Relaxed structures from a DFT study of SiCl2(CH3)2 adsorbed on Cu(111)

They can include metastable forms and reference structures, such as a clean host or a free molecule. Learned potentials proposed many of the starting structures, and made any amorphous part.

A slab (C2Cl2Cu64H6Si), relaxed in rev-vdW-DF2 with the first 32 atoms held:
75
Lattice="10.2041 0 0 -5.102 8.837 0 0 0 25" pbc="T T F"
Cu 1.276 0.736 6
Cu 3.826 0.736 6
Cu 6.378 0.736 6
Cu 8.929 0.736 6
Cu 0 2.946 6
Cu 2.551 2.946 6
Cu 5.102 2.946 6
Cu 7.653 2.946 6
Cu -1.276 5.155 6
Cu 1.275 5.155 6
Cu 3.826 5.155 6
Cu 6.378 5.155 6
Cu -2.551 7.364 6
Cu 0 7.364 6
Cu 2.551 7.364 6
Cu 5.102 7.364 6
Cu 0 0 8.083
Cu 2.551 0 8.083
Cu 5.102 0 8.083
Cu 7.653 0 8.083
Cu -1.276 2.209 8.083
Cu 1.275 2.209 8.083
Cu 3.826 2.209 8.083
Cu 6.378 2.209 8.083
Cu -2.551 4.418 8.083
Cu 0 4.418 8.083
Cu 2.551 4.418 8.083
Cu 5.102 4.418 8.083
Cu -3.827 6.628 8.083
Cu -1.276 6.628 8.083
Cu 1.276 6.628 8.083
Cu 3.826 6.628 8.083
Cu -0.034 1.492 10.146
Cu 2.516 1.493 10.146
Cu 5.068 1.493 10.148
Cu 7.621 1.491 10.145
Cu 1.243 3.701 10.147
Cu 3.792 3.702 10.149
Cu 6.343 3.702 10.148
Cu 2.518 5.91 10.147
Cu 5.067 5.912 10.147
Cu -3.862 8.121 10.142
Cu 3.794 8.121 10.146
Cu -1.309 3.704 10.154
Cu -2.583 5.908 10.151
Cu -0.036 5.912 10.161
Cu -1.305 8.12 10.151
Cu 1.241 8.119 10.153
Cu 1.235 0.76 12.208
Cu 3.783 0.766 12.205
Cu 6.339 0.766 12.203
Cu 8.89 0.759 12.21
Cu -0.036 2.963 12.204
Cu 2.511 2.968 12.213
Cu 5.059 2.97 12.213
Cu 7.608 2.964 12.2
Cu -1.319 5.177 12.227
Cu 1.242 5.174 12.202
Cu 3.787 5.178 12.212
Cu 6.33 5.179 12.205
Cu -2.597 7.393 12.19
Cu -0.039 7.392 12.225
Cu 2.519 7.387 12.201
Cu 5.062 7.388 12.209
H -2.905 7.846 14.814
Cl -1.494 4.816 15.279
Cl 0.416 7.57 15.309
C -2.734 7.714 15.896
Si -1.235 6.667 16.199
H -3.629 7.242 16.328
H -2.602 8.711 16.343
C -0.828 6.361 17.987
H 0.07 5.735 18.077
H -1.664 5.846 18.483
H -0.644 7.314 18.504

A slab (C2Cl2Cu64H6Si), relaxed in rev-vdW-DF2 with the first 32 atoms held:
75
Lattice="10.2041 0 0 -5.102 8.837 0 0 0 25" pbc="T T F"
Cu 1.276 0.736 6
Cu 3.826 0.736 6
Cu 6.378 0.736 6
Cu 8.929 0.736 6
Cu 0 2.946 6
Cu 2.551 2.946 6
Cu 5.102 2.946 6
Cu 7.653 2.946 6
Cu -1.276 5.155 6
Cu 1.275 5.155 6
Cu 3.826 5.155 6
Cu 6.378 5.155 6
Cu -2.551 7.364 6
Cu 0 7.364 6
Cu 2.551 7.364 6
Cu 5.102 7.364 6
Cu 0 0 8.083
Cu 2.551 0 8.083
Cu 5.102 0 8.083
Cu 7.653 0 8.083
Cu -1.276 2.209 8.083
Cu 1.275 2.209 8.083
Cu 3.826 2.209 8.083
Cu 6.378 2.209 8.083
Cu -2.551 4.418 8.083
Cu 0 4.418 8.083
Cu 2.551 4.418 8.083
Cu 5.102 4.418 8.083
Cu -3.827 6.628 8.083
Cu -1.276 6.628 8.083
Cu 1.276 6.628 8.083
Cu 3.826 6.628 8.083
Cu -0.035 1.493 10.146
Cu 7.621 1.494 10.143
Cu -1.309 3.701 10.146
Cu 1.239 3.701 10.143
Cu 3.792 3.703 10.148
Cu 6.344 3.702 10.148
Cu -2.586 5.91 10.148
Cu 2.517 5.91 10.147
Cu -3.862 8.12 10.147
Cu 3.793 8.121 10.146
Cu 2.518 1.491 10.153
Cu 5.064 1.493 10.151
Cu -0.035 5.913 10.152
Cu 5.068 5.911 10.15
Cu -1.308 8.121 10.161
Cu 1.239 8.117 10.15
Cu 1.226 0.759 12.202
Cu 3.783 0.765 12.226
Cu 6.341 0.763 12.189
Cu 8.886 0.76 12.209
Cu -0.043 2.969 12.21
Cu 2.506 2.976 12.201
Cu 5.062 2.975 12.204
Cu 7.611 2.969 12.209
Cu -1.321 5.173 12.203
Cu 1.237 5.173 12.202
Cu 3.785 5.179 12.212
Cu 6.335 5.178 12.214
Cu -2.6 7.384 12.203
Cu -0.038 7.385 12.226
Cu 2.515 7.387 12.204
Cu 5.058 7.388 12.213
H 6.779 1.029 14.796
Cl 3.442 1.024 15.295
Cl 0.03 6.969 15.309
C 6.597 0.932 15.879
Si 5.021 0.011 16.199
H 7.451 0.398 16.322
H 6.545 1.944 16.309
C -0.507 8.61 17.992
H -1.45 8.058 18.097
H 4.487 0.748 18.489
H 0.289 8.044 18.499

A slab (C2Cl2Cu64H6Si), relaxed in rev-vdW-DF2 with the first 32 atoms held:
75
Lattice="10.2041 0 0 -5.102 8.837 0 0 0 25" pbc="T T F"
Cu 1.276 0.736 6
Cu 3.826 0.736 6
Cu 6.378 0.736 6
Cu 8.929 0.736 6
Cu 0 2.946 6
Cu 2.551 2.946 6
Cu 5.102 2.946 6
Cu 7.653 2.946 6
Cu -1.276 5.155 6
Cu 1.275 5.155 6
Cu 3.826 5.155 6
Cu 6.378 5.155 6
Cu -2.551 7.364 6
Cu 0 7.364 6
Cu 2.551 7.364 6
Cu 5.102 7.364 6
Cu 0 0 8.083
Cu 2.551 0 8.083
Cu 5.102 0 8.083
Cu 7.653 0 8.083
Cu -1.276 2.209 8.083
Cu 1.275 2.209 8.083
Cu 3.826 2.209 8.083
Cu 6.378 2.209 8.083
Cu -2.551 4.418 8.083
Cu 0 4.418 8.083
Cu 2.551 4.418 8.083
Cu 5.102 4.418 8.083
Cu -3.827 6.628 8.083
Cu -1.276 6.628 8.083
Cu 1.276 6.628 8.083
Cu 3.826 6.628 8.083
Cu -0.035 1.491 10.145
Cu 2.516 1.493 10.148
Cu 5.068 1.493 10.149
Cu 7.62 1.491 10.147
Cu 1.243 3.701 10.148
Cu 3.792 3.702 10.149
Cu 6.343 3.701 10.148
Cu 2.518 5.911 10.147
Cu 5.067 5.911 10.145
Cu -3.863 8.12 10.142
Cu -1.309 8.122 10.143
Cu 1.244 8.121 10.146
Cu 3.792 8.12 10.147
Cu -1.31 3.707 10.161
Cu -2.58 5.906 10.158
Cu -0.04 5.906 10.16
Cu 1.234 0.759 12.21
Cu 3.783 0.762 12.208
Cu 6.336 0.76 12.21
Cu 8.888 0.758 12.21
Cu -0.034 2.959 12.197
Cu 2.512 2.968 12.212
Cu 5.058 2.968 12.213
Cu 7.605 2.961 12.2
Cu 1.243 5.178 12.203
Cu 3.785 5.179 12.212
Cu 6.326 5.177 12.2
Cu -2.596 7.397 12.19
Cu -0.04 7.396 12.194
Cu 2.51 7.388 12.21
Cu 5.059 7.388 12.205
Cu -1.318 5.181 12.257
H -3.47 7.389 14.837
H -0.365 8.089 14.829
Cl -1.258 4.816 15.07
C -3.374 7.083 15.893
C -0.315 7.774 15.886
H 6.11 6.276 16.087
H 0.685 7.358 16.076
Si -1.64 6.526 16.239
H -3.629 7.945 16.528
H -0.453 8.664 16.519
Cl -1.495 5.902 18.206

A slab (C2Cl2Cu64H6Si), relaxed in rev-vdW-DF2 with the first 32 atoms held:
75
Lattice="10.2041 0 0 -5.102 8.837 0 0 0 25" pbc="T T F"
Cu 1.276 0.736 6
Cu 3.826 0.736 6
Cu 6.378 0.736 6
Cu 8.929 0.736 6
Cu 0 2.946 6
Cu 2.551 2.946 6
Cu 5.102 2.946 6
Cu 7.653 2.946 6
Cu -1.276 5.155 6
Cu 1.275 5.155 6
Cu 3.826 5.155 6
Cu 6.378 5.155 6
Cu -2.551 7.364 6
Cu 0 7.364 6
Cu 2.551 7.364 6
Cu 5.102 7.364 6
Cu 0 0 8.083
Cu 2.551 0 8.083
Cu 5.102 0 8.083
Cu 7.653 0 8.083
Cu -1.276 2.209 8.083
Cu 1.275 2.209 8.083
Cu 3.826 2.209 8.083
Cu 6.378 2.209 8.083
Cu -2.551 4.418 8.083
Cu 0 4.418 8.083
Cu 2.551 4.418 8.083
Cu 5.102 4.418 8.083
Cu -3.827 6.628 8.083
Cu -1.276 6.628 8.083
Cu 1.276 6.628 8.083
Cu 3.826 6.628 8.083
Cu -0.031 1.495 10.142
Cu 2.517 1.494 10.146
Cu -1.308 3.704 10.147
Cu 1.242 3.702 10.146
Cu 3.791 3.702 10.144
Cu 6.343 3.704 10.148
Cu -0.034 5.911 10.148
Cu 5.069 5.911 10.148
Cu -3.859 8.121 10.146
Cu -1.31 8.121 10.148
Cu 5.069 1.492 10.152
Cu 7.615 1.494 10.15
Cu -2.585 5.912 10.15
Cu 2.516 5.914 10.153
Cu 1.243 8.122 10.161
Cu 3.791 8.117 10.15
Cu 1.235 0.762 12.207
Cu 3.779 0.761 12.204
Cu 6.335 0.767 12.225
Cu 8.893 0.765 12.187
Cu -0.04 2.971 12.208
Cu 2.509 2.97 12.21
Cu 5.058 2.977 12.201
Cu 7.614 2.977 12.203
Cu -1.317 5.18 12.214
Cu 1.231 5.176 12.205
Cu 3.788 5.175 12.202
Cu 6.337 5.181 12.212
Cu -2.593 7.389 12.213
Cu -0.048 7.386 12.205
Cu 2.513 7.388 12.228
Cu 5.067 7.389 12.204
H 9.398 1.146 14.766
Cl 6.07 1.123 15.321
Cl 2.668 7.075 15.316
C 9.236 1.045 15.852
Si 7.668 0.12 16.201
H -0.104 0.51 16.277
H -1.012 2.055 16.286
C 2.177 8.727 18.004
H 1.235 8.177 18.132
H 7.184 0.868 18.498
H 2.982 8.162 18.496

A slab (C2Cl2Cu64H6Si), relaxed in rev-vdW-DF2 with the first 32 atoms held:
75
Lattice="10.2041 0 0 -5.102 8.837 0 0 0 25" pbc="T T F"
Cu 1.276 0.736 6
Cu 3.826 0.736 6
Cu 6.378 0.736 6
Cu 8.929 0.736 6
Cu 0 2.946 6
Cu 2.551 2.946 6
Cu 5.102 2.946 6
Cu 7.653 2.946 6
Cu -1.276 5.155 6
Cu 1.275 5.155 6
Cu 3.826 5.155 6
Cu 6.378 5.155 6
Cu -2.551 7.364 6
Cu 0 7.364 6
Cu 2.551 7.364 6
Cu 5.102 7.364 6
Cu 0 0 8.083
Cu 2.551 0 8.083
Cu 5.102 0 8.083
Cu 7.653 0 8.083
Cu -1.276 2.209 8.083
Cu 1.275 2.209 8.083
Cu 3.826 2.209 8.083
Cu 6.378 2.209 8.083
Cu -2.551 4.418 8.083
Cu 0 4.418 8.083
Cu 2.551 4.418 8.083
Cu 5.102 4.418 8.083
Cu -3.827 6.628 8.083
Cu -1.276 6.628 8.083
Cu 1.276 6.628 8.083
Cu 3.826 6.628 8.083
Cu -0.036 1.494 10.142
Cu 7.62 1.493 10.146
Cu -1.31 3.702 10.146
Cu 1.241 3.703 10.146
Cu 3.793 3.703 10.148
Cu 6.346 3.701 10.145
Cu -0.033 5.91 10.147
Cu 2.517 5.911 10.149
Cu 5.067 5.911 10.149
Cu 1.242 8.12 10.147
Cu 3.792 8.121 10.147
Cu 2.521 1.493 10.151
Cu 5.067 1.492 10.153
Cu -2.584 5.913 10.154
Cu -3.859 8.117 10.151
Cu -1.312 8.122 10.161
Cu 1.228 0.764 12.189
Cu 3.786 0.764 12.226
Cu 6.344 0.759 12.203
Cu 8.888 0.761 12.208
Cu -0.041 2.97 12.207
Cu 2.507 2.976 12.204
Cu 5.064 2.976 12.202
Cu 7.614 2.969 12.21
Cu -1.312 5.173 12.204
Cu 1.235 5.178 12.213
Cu 3.783 5.18 12.213
Cu 6.333 5.174 12.202
Cu -2.595 7.386 12.227
Cu -0.034 7.384 12.203
Cu 2.511 7.388 12.213
Cu 5.054 7.388 12.205
H 0.8 1.114 14.777
Cl 4.131 1.039 15.304
Cl -2.718 7.018 15.314
C 0.97 1.012 15.862
Si 2.524 0.061 16.198
H 0.1 0.495 16.296
H 1.037 2.023 16.292
C -2.175 8.659 17.997
H -1.244 8.087 18.113
H 3.051 0.797 18.49
H -2.987 8.111 18.497
